Relaxed structures: R-3m Sb(0001) on Fm-3m HgF2(111)

7 cells of Sb(0001) on 9 of HgF2(111), with [5-4-10] along [10-1]; the film is strained by +2.6% and +2.6% in the plane and −3.5% along its normal. The learned potential PET-MAD placed the film on the substrate, for up to three pairs of terminations. DFT then relaxed up to 6 Å on each side of the interface, with the rest of the substrate held and the rest of the film rigid, and the same atoms of each slab alone.

The interface (F126Hg63Sb56), relaxed in r2SCAN+rVV10:
245
Lattice="11.7521 0 0 -5.8761 10.1776 0 0 0 50.4" pbc="T T F"
F -0.002 2.269 7.614
F 3.915 2.269 7.614
F 7.833 2.269 7.614
F -1.961 5.662 7.614
F 1.956 5.662 7.614
F 5.874 5.662 7.614
F -3.92 9.054 7.614
F -0.002 9.054 7.614
F 3.915 9.054 7.614
Hg -0.002 0.006 8.372
Hg 3.915 0.006 8.372
Hg 7.832 0.006 8.372
Hg -1.961 3.399 8.372
Hg 1.956 3.399 8.372
Hg 5.874 3.399 8.372
Hg -3.92 6.792 8.372
Hg -0.002 6.792 8.372
Hg 3.915 6.792 8.372
F 1.956 1.136 9.173
F 5.873 1.136 9.173
F 9.791 1.136 9.173
F -0.003 4.528 9.173
F 3.915 4.528 9.173
F 7.832 4.528 9.173
F -1.961 7.921 9.173
F 1.956 7.921 9.173
F 5.873 7.921 9.173
F 3.914 0 10.812
F 7.831 0 10.812
F 11.749 0 10.812
F 1.955 3.393 10.812
F 5.872 3.393 10.812
F 9.79 3.393 10.812
F -0.003 6.785 10.812
F 3.914 6.785 10.812
F 7.831 6.785 10.812
Hg 1.958 1.13 11.582
Hg 5.876 1.13 11.582
Hg 9.793 1.13 11.582
Hg 0 4.522 11.582
Hg 3.917 4.522 11.582
Hg 7.834 4.522 11.582
Hg -1.959 7.915 11.582
Hg 1.958 7.915 11.582
Hg 5.876 7.915 11.582
F 0 2.262 12.386
F 3.917 2.262 12.386
F 7.835 2.262 12.386
F -1.959 5.654 12.386
F 1.959 5.654 12.386
F 5.876 5.654 12.386
F -3.917 9.047 12.386
F 0 9.047 12.386
F 3.917 9.047 12.386
F 1.959 1.131 13.985
F 5.876 1.131 13.985
F 9.793 1.131 13.985
F 0 4.523 13.985
F 3.917 4.523 13.985
F 7.835 4.523 13.985
F -1.959 7.916 13.985
F 1.959 7.916 13.985
F 5.876 7.916 13.985
Hg 0 2.262 14.785
Hg 3.917 2.262 14.785
Hg 7.835 2.262 14.785
Hg -1.959 5.654 14.785
Hg 1.959 5.654 14.785
Hg 5.876 5.654 14.785
Hg -3.917 9.047 14.785
Hg 0 9.047 14.785
Hg 3.917 9.047 14.785
F 0 0 15.584
F 3.917 0 15.584
F 7.835 0 15.584
F -1.959 3.393 15.584
F 1.959 3.393 15.584
F 5.876 3.393 15.584
F -3.917 6.785 15.584
F 0 6.785 15.584
F 3.917 6.785 15.584
F 0 2.262 17.184
F 3.917 2.262 17.184
F 7.835 2.262 17.184
F -1.959 5.654 17.184
F 1.959 5.654 17.184
F 5.876 5.654 17.184
F -3.917 9.047 17.184
F 0 9.047 17.184
F 3.917 9.047 17.184
Hg 0 0 17.983
Hg 3.917 0 17.983
Hg 7.835 0 17.983
Hg -1.959 3.393 17.983
Hg 1.959 3.393 17.983
Hg 5.876 3.393 17.983
Hg -3.917 6.785 17.983
Hg 0 6.785 17.983
Hg 3.917 6.785 17.983
F 1.959 1.131 18.783
F 5.876 1.131 18.783
F 9.793 1.131 18.783
F 0 4.523 18.783
F 3.917 4.523 18.783
F 7.835 4.523 18.783
F -1.959 7.916 18.783
F 1.959 7.916 18.783
F 5.876 7.916 18.783
F 0 0 20.382
F 3.917 0 20.382
F 7.835 0 20.382
F -1.959 3.393 20.382
F 1.959 3.393 20.382
F 5.876 3.393 20.382
F -3.917 6.785 20.382
F 0 6.785 20.382
F 3.917 6.785 20.382
Hg 1.959 1.131 21.182
Hg 5.876 1.131 21.182
Hg 9.793 1.131 21.182
Hg 0 4.523 21.182
Hg 3.917 4.523 21.182
Hg 7.835 4.523 21.182
Hg -1.959 7.916 21.182
Hg 1.959 7.916 21.182
Hg 5.876 7.916 21.182
F 0 2.262 21.981
F 3.917 2.262 21.981
F 7.835 2.262 21.981
F -1.959 5.654 21.981
F 1.959 5.654 21.981
F 5.876 5.654 21.981
F -3.917 9.047 21.981
F 0 9.047 21.981
F 3.917 9.047 21.981
F 5.886 1.115 23.594
F 1.954 1.194 23.635
F 9.865 1.196 23.627
F 3.912 4.543 23.588
F 7.882 4.466 23.613
F -1.955 7.89 23.613
F 5.924 7.948 23.622
F -0.087 4.51 23.719
F 1.89 7.877 23.655
Hg 7.829 2.237 24.324
Hg 3.89 2.299 24.299
Hg 5.92 5.657 24.277
Hg -3.899 9.037 24.35
Hg -0.016 9.03 24.339
Hg 4.008 9.103 24.32
Hg 0.037 2.288 24.44
Hg -1.994 5.644 24.437
Hg 1.891 5.684 24.352
F 3.937 0.02 25.111
F 5.845 3.366 25.149
F 3.881 6.806 25.057
F 2.035 10.149 25.09
F 0.081 0.082 25.339
F -3.864 6.691 25.281
F 9.706 3.303 25.434
F 1.987 3.598 25.378
F -0.133 6.797 25.435
F 5.863 5.658 26.606
F -3.795 8.869 26.705
F 3.806 2.158 26.758
F 4.067 9.027 26.781
F 0.053 9.228 26.833
F 7.564 2.175 26.877
F 0.125 2.41 26.926
F 1.853 5.935 26.991
F -2.078 5.576 27.067
Hg 3.923 6.748 27.325
Hg 3.908 0.036 27.435
Hg 5.692 3.459 27.411
Hg 2.144 10.155 27.352
Hg 0.249 0.066 27.695
Hg 9.7 3.236 27.652
Hg 1.97 3.588 27.692
Hg 7.747 6.787 27.736
Hg -0.19 6.922 27.697
F 4.498 4.928 28.73
F -2.368 8.609 28.907
F 2.224 8.373 28.969
F 9.755 0.156 29.157
F 6.543 0.407 29.184
F 4.534 1.939 29.239
F 4.652 7.736 29.237
F 6.942 3.008 29.386
F -0.128 4.632 29.414
Sb 1.731 0.206 30.113
Sb -1.574 3.219 30.299
Sb 2.537 4.31 30.283
Sb 6.858 6.091 30.27
Sb -0.623 7.407 30.336
Sb 3.489 8.868 30.529
Sb 5.987 1.678 30.635
Sb 0.846 2.444 31.723
Sb -2.446 5.598 31.687
Sb 1.797 6.72 31.771
Sb 6.201 8.495 31.758
Sb -1.501 9.734 31.838
Sb 8.559 1.25 31.921
Sb 4.974 4.087 31.876
Sb 3.509 2.175 33.927
Sb 0.872 9.387 33.883
Sb 11.029 0.649 34.007
Sb 7.686 3.539 33.968
Sb 0.123 5.025 33.988
Sb 4.317 6.497 34.01
Sb -3.257 7.946 33.994
Sb 1.795 0.165 35.454
Sb 5.993 1.619 35.454
Sb -1.562 3.073 35.454
Sb 2.635 4.527 35.454
Sb 6.832 5.981 35.454
Sb -0.723 7.435 35.454
Sb 3.474 8.889 35.454
Sb 8.508 1.133 37.632
Sb 0.953 2.587 37.632
Sb 5.15 4.041 37.632
Sb -2.405 5.495 37.632
Sb 1.792 6.949 37.632
Sb 5.99 8.403 37.632
Sb -1.565 9.857 37.632
Sb 11.026 0.649 39.074
Sb 3.471 2.103 39.074
Sb 7.669 3.557 39.074
Sb 0.113 5.011 39.074
Sb 4.311 6.465 39.074
Sb -3.244 7.919 39.074
Sb 0.953 9.373 39.074
Sb 1.793 0.165 41.351
Sb 5.99 1.619 41.351
Sb -1.565 3.073 41.351
Sb 2.632 4.527 41.351
Sb 6.829 5.981 41.351
Sb -0.726 7.435 41.351
Sb 3.472 8.889 41.351
Sb 8.508 1.132 42.799
Sb 0.953 2.586 42.799
Sb 5.15 4.04 42.799
Sb -2.405 5.494 42.799
Sb 1.792 6.948 42.799
Sb 5.989 8.402 42.799
Sb -1.565 9.856 42.799

The strained slab of R-3m Sb(0001) alone (Sb56), relaxed in r2SCAN+rVV10:
56
Lattice="11.7521 0 0 -5.8761 10.1776 0 0 0 25.6" pbc="T T F"
Sb 1.766 0.185 6.519
Sb 5.963 1.639 6.519
Sb -1.592 3.093 6.519
Sb 2.605 4.547 6.519
Sb 6.802 6.001 6.519
Sb -0.753 7.455 6.519
Sb 3.444 8.909 6.519
Sb 8.48 1.152 8.002
Sb 0.925 2.606 8.002
Sb 5.123 4.06 8.002
Sb -2.432 5.514 8.002
Sb 1.765 6.968 8.002
Sb 5.962 8.422 8.002
Sb -1.593 9.876 8.002
Sb 11.003 0.676 10.252
Sb 3.448 2.13 10.252
Sb 7.646 3.584 10.252
Sb 0.091 5.038 10.252
Sb 4.288 6.492 10.252
Sb -3.267 7.946 10.252
Sb 0.93 9.4 10.252
Sb 1.768 0.185 11.708
Sb 5.965 1.639 11.708
Sb -1.59 3.093 11.708
Sb 2.608 4.547 11.708
Sb 6.805 6.001 11.708
Sb -0.75 7.455 11.708
Sb 3.447 8.909 11.708
Sb 8.481 1.154 13.886
Sb 0.926 2.608 13.886
Sb 5.123 4.062 13.886
Sb -2.432 5.516 13.886
Sb 1.765 6.97 13.886
Sb 5.962 8.424 13.886
Sb -1.592 9.878 13.886
Sb 10.999 0.67 15.328
Sb 3.444 2.124 15.328
Sb 7.641 3.578 15.328
Sb 0.086 5.032 15.328
Sb 4.284 6.486 15.328
Sb -3.271 7.94 15.328
Sb 0.926 9.393 15.328
Sb 1.766 0.186 17.605
Sb 5.963 1.64 17.605
Sb -1.592 3.094 17.605
Sb 2.605 4.548 17.605
Sb 6.802 6.002 17.605
Sb -0.753 7.455 17.605
Sb 3.445 8.909 17.605
Sb 8.481 1.153 19.053
Sb 0.926 2.607 19.053
Sb 5.123 4.061 19.053
Sb -2.432 5.514 19.053
Sb 1.765 6.968 19.053
Sb 5.962 8.422 19.053
Sb -1.593 9.876 19.053
